Relaxed crystal structures

MgZrAu2 (Fm-3m), relaxed in PBEsol:
{"group": "Fm-3m", "cell": {"a": 6.646}, "sites": [["Zr", "4a", 0, 0, 0], ["Mg", "4b", 0.5, 0.5, 0.5], ["Au", "8c", 0.25, 0.25, 0.25]]}

YZrAu2 (Fm-3m), relaxed in PBEsol:
{"group": "Fm-3m", "cell": {"a": 6.928}, "sites": [["Zr", "4a", 0, 0, 0], ["Y", "4b", 0.5, 0.5, 0.5], ["Au", "8c", 0.25, 0.25, 0.25]]}

ZrAu (Pm-3m), relaxed in PBEsol:
{"group": "Pm-3m", "cell": {"a": 3.384}, "sites": [["Zr", "1a", 0, 0, 0], ["Au", "1b", 0.5, 0.5, 0.5]]}
